Relaxed structures: I41/a SrZnF4(001) on P42/nmc ZrO2(001)

2 cells of SrZnF4(001) on 5 of ZrO2(001), with [1-10] along [120]; the film is strained by +4.8% and +4.8% in the plane and −4.5% along its normal. The learned potential PET-MAD placed the film on the substrate, for up to three pairs of terminations. DFT then relaxed up to 6 Å on each side of the interface, with the rest of the substrate held and the rest of the film rigid, and the same atoms of each slab alone.

The interface (56 F, 70 O, 14 Sr, 14 Zn and 35 Zr atoms), relaxed in r2SCAN+rVV10:
189
Lattice="3.5958 7.1917 0 -7.1917 3.5958 0 0 0 50.4" pbc="T T F"
O -5.412 3.603 6.725
O -1.817 3.603 6.725
O 1.779 3.603 6.725
O -1.817 7.199 6.725
O 1.779 7.199 6.725
Zr -1.815 1.804 7.673
Zr -5.41 5.4 7.673
Zr -1.815 5.4 7.673
Zr 1.781 5.4 7.673
Zr -1.815 8.995 7.673
O -3.612 1.808 8.61
O -0.016 1.808 8.61
O -3.612 5.404 8.61
O -0.016 5.404 8.61
O -3.612 9 8.61
O -5.41 3.605 9.342
O -1.815 3.605 9.342
O 1.781 3.605 9.342
O -1.815 7.201 9.342
O 1.781 7.201 9.342
Zr -3.615 3.597 10.313
Zr -0.019 3.597 10.313
Zr -3.615 7.193 10.313
Zr -0.019 7.193 10.313
Zr 3.577 7.193 10.313
O -0.006 1.799 11.318
O -3.602 5.395 11.318
O -0.006 5.395 11.318
O -3.602 8.991 11.318
O -0.006 8.991 11.318
O -5.395 3.596 11.922
O -1.799 3.596 11.922
O 1.796 3.596 11.922
O -1.8 7.192 11.922
O 1.796 7.192 11.922
Zr -1.798 1.798 12.932
Zr -5.394 5.394 12.932
Zr -1.798 5.394 12.932
Zr 1.798 5.394 12.932
Zr -1.798 8.99 12.932
O -3.596 1.798 13.973
O 0 1.798 13.973
O -3.596 5.394 13.973
O 0 5.394 13.973
O -3.596 8.99 13.973
O -5.394 3.596 14.492
O -1.798 3.596 14.492
O 1.798 3.596 14.492
O -1.798 7.192 14.492
O 1.798 7.192 14.492
Zr 0 0 15.533
Zr -3.596 3.596 15.533
Zr 0 3.596 15.533
Zr -3.596 7.192 15.533
Zr 0 7.192 15.533
O -3.596 1.798 16.574
O 0 1.798 16.574
O -3.596 5.394 16.574
O 0 5.394 16.574
O -3.596 8.99 16.574
O -5.394 3.596 17.092
O -1.798 3.596 17.092
O 1.798 3.596 17.092
O -1.798 7.192 17.092
O 1.798 7.192 17.092
Zr -1.798 1.798 18.133
Zr -5.394 5.394 18.133
Zr -1.798 5.394 18.133
Zr 1.798 5.394 18.133
Zr -1.798 8.99 18.133
O 0.002 5.401 19.136
O -3.6 1.801 19.183
O 0.004 1.809 19.153
O -3.603 5.372 19.167
O -3.594 8.998 19.162
O -5.402 3.582 19.726
O -1.803 3.595 19.713
O 1.789 3.601 19.716
O -1.819 7.196 19.698
O 1.791 7.214 19.746
Zr -3.588 3.622 20.743
Zr 0.002 3.594 20.736
Zr -3.612 7.246 20.742
Zr -0.02 7.232 20.735
Zr -3.588 10.751 20.741
O -0.117 1.768 21.731
O -0.105 5.42 21.666
O -3.869 9 21.717
O -3.612 1.83 21.812
O -3.634 5.428 21.759
O -1.889 3.616 22.343
O -1.842 7.341 22.291
O 1.669 3.526 22.409
O -5.445 3.591 22.375
O 1.622 7.15 22.509
Zr -1.853 5.503 23.176
Zr -1.7 1.794 23.264
Zr 1.725 5.319 23.451
Zr -5.405 5.374 23.482
Zr -1.585 9.054 23.471
O -0.23 4.989 24.151
O -3.477 8.879 24.282
O -0.051 1.604 24.375
O -3.518 5.586 24.405
O -3.322 1.901 24.509
F -5.158 3.576 24.884
F -1.526 7.203 24.909
F 1.719 3.592 25.029
F 1.578 6.461 25.301
Zn -3.54 7.234 25.514
Sr -7.052 3.543 26.273
Zn -3.252 2.053 26.412
Sr -0.57 5.394 26.431
F -1.613 3.021 26.887
F -3.356 8.384 27.06
F -0.181 7.601 27.344
F -5.706 5.193 27.537
F -4.537 2.885 27.688
F -2.657 5.787 27.82
F 0.794 4.809 28.24
F 2.474 7.618 28.237
Zn -4.015 4.604 28.675
Sr -0.202 2.643 28.992
Sr -1.98 8.043 29.016
Zn 1.558 6.269 29.253
F -2.628 3.472 29.686
F -5.111 5.575 29.997
F -4.164 8.865 29.98
F 0.165 7.283 30.072
F -0.685 1.077 30.827
F -5.175 2.591 30.828
F 0.218 4.389 30.828
F -2.483 6.471 30.827
Sr -2.929 1.834 31.761
Zn -6.526 3.632 31.764
Zn -1.132 5.43 31.764
Sr -4.727 7.227 31.761
F -2.172 4.078 32.7
F -5.485 4.984 32.698
F -0.091 6.782 32.698
F -3.969 9.472 32.7
F -1.271 1.379 33.582
F 0.807 4.085 33.585
F -3.069 6.773 33.582
F -0.991 9.479 33.585
Zn -0.233 2.733 34.519
Sr -3.829 4.532 34.521
Sr 1.565 6.33 34.521
Zn -2.031 8.127 34.519
F -1.584 3.774 35.456
F -6.074 5.287 35.456
F -0.681 7.085 35.456
F -3.382 9.168 35.456
F -1.58 0.793 36.346
F -4.281 2.875 36.345
F 1.113 4.673 36.345
F -3.377 6.187 36.346
Zn -2.93 1.834 37.281
Sr -6.525 3.632 37.279
Sr -1.131 5.43 37.279
Zn -4.728 7.228 37.281
F -1.889 3.186 38.216
F -5.767 5.876 38.217
F -0.374 7.674 38.217
F -3.687 8.58 38.216
F -0.933 0.478 39.146
F -4.924 3.19 39.145
F 0.47 4.988 39.145
F -2.731 5.872 39.146
Zn -3.829 4.532 40.028
Zn 1.564 6.33 40.028
Sr -0.235 2.734 40.075
Sr -2.032 8.128 40.075
F -2.52 3.412 40.911
F -5.136 5.652 40.912
F 0.257 7.45 40.912
F -4.318 8.806 40.911
F -0.718 1.112 41.978
F 0.254 4.362 41.98
F -2.516 6.506 41.978
F -1.544 9.756 41.98
Sr -2.93 1.836 42.788
Sr -4.728 7.229 42.788
Zn -6.527 3.635 42.885
Zn -1.133 5.433 42.885
F -2.046 3.96 43.657
F -5.617 5.108 43.659
F -0.223 6.906 43.659
F -3.844 9.353 43.657

The strained slab of I41/a SrZnF4(001) alone (56 F, 14 Sr and 14 Zn atoms), relaxed in r2SCAN+rVV10:
84
Lattice="3.5958 7.1917 0 -7.1917 3.5958 0 0 0 32" pbc="T T F"
F -1.461 0.934 6.864
F -4.405 2.768 6.863
F 0.989 4.566 6.863
F -3.259 6.329 6.865
Zn -2.936 1.85 7.633
Zn -4.734 7.242 7.634
Sr -6.531 3.643 7.731
Sr -1.137 5.442 7.731
F -1.86 3.232 8.543
F -5.807 5.857 8.541
F -0.413 7.656 8.54
F -3.657 8.625 8.542
F -0.913 0.461 9.604
F -4.946 3.231 9.603
F 0.447 5.029 9.603
F -2.712 5.855 9.604
Sr -0.237 2.745 10.447
Sr -2.035 8.139 10.447
Zn -3.831 4.545 10.485
Zn 1.563 6.342 10.485
F -2.493 3.447 11.372
F -5.169 5.64 11.373
F 0.225 7.439 11.371
F -4.291 8.841 11.372
F -0.688 1.089 12.306
F -5.178 2.603 12.307
F 0.215 4.401 12.307
F -2.486 6.483 12.306
Sr -2.932 1.845 13.24
Zn -6.529 3.644 13.242
Zn -1.135 5.441 13.242
Sr -4.73 7.239 13.24
F -2.175 4.09 14.178
F -5.488 4.996 14.177
F -0.094 6.793 14.177
F -3.973 9.483 14.178
F -1.274 1.391 15.06
F -4.59 2.299 15.063
F 0.804 4.097 15.063
F -3.072 6.784 15.06
Zn -0.237 2.745 15.997
Sr -3.832 4.543 16
Sr 1.562 6.341 16
Zn -2.034 8.138 15.997
F -1.587 3.786 16.934
F -6.077 5.298 16.934
F -0.684 7.096 16.934
F -3.385 9.18 16.934
F -1.583 0.805 17.824
F -4.284 2.887 17.823
F 1.11 4.685 17.823
F -3.381 6.198 17.824
Zn -2.933 1.846 18.76
Sr -6.528 3.643 18.757
Sr -1.134 5.441 18.757
Zn -4.731 7.239 18.76
F -1.892 3.198 19.694
F -5.77 5.888 19.695
F -0.377 7.686 19.695
F -3.69 8.591 19.694
F -0.936 0.49 20.625
F -4.927 3.202 20.623
F 0.467 5 20.623
F -2.734 5.884 20.625
Zn -3.833 4.544 21.506
Zn 1.561 6.342 21.506
Sr -0.238 2.746 21.553
Sr -2.036 8.139 21.553
F -2.523 3.424 22.39
F -5.14 5.664 22.39
F 0.254 7.462 22.39
F -4.321 8.818 22.39
F -0.721 1.124 23.456
F -5.143 2.576 23.458
F 0.251 4.374 23.458
F -2.519 6.517 23.456
Sr -2.933 1.847 24.266
Sr -4.731 7.241 24.266
Zn -6.53 3.647 24.363
Zn -1.136 5.445 24.363
F -2.049 3.971 25.135
F -5.62 5.119 25.137
F -0.226 6.917 25.137
F -3.847 9.365 25.135
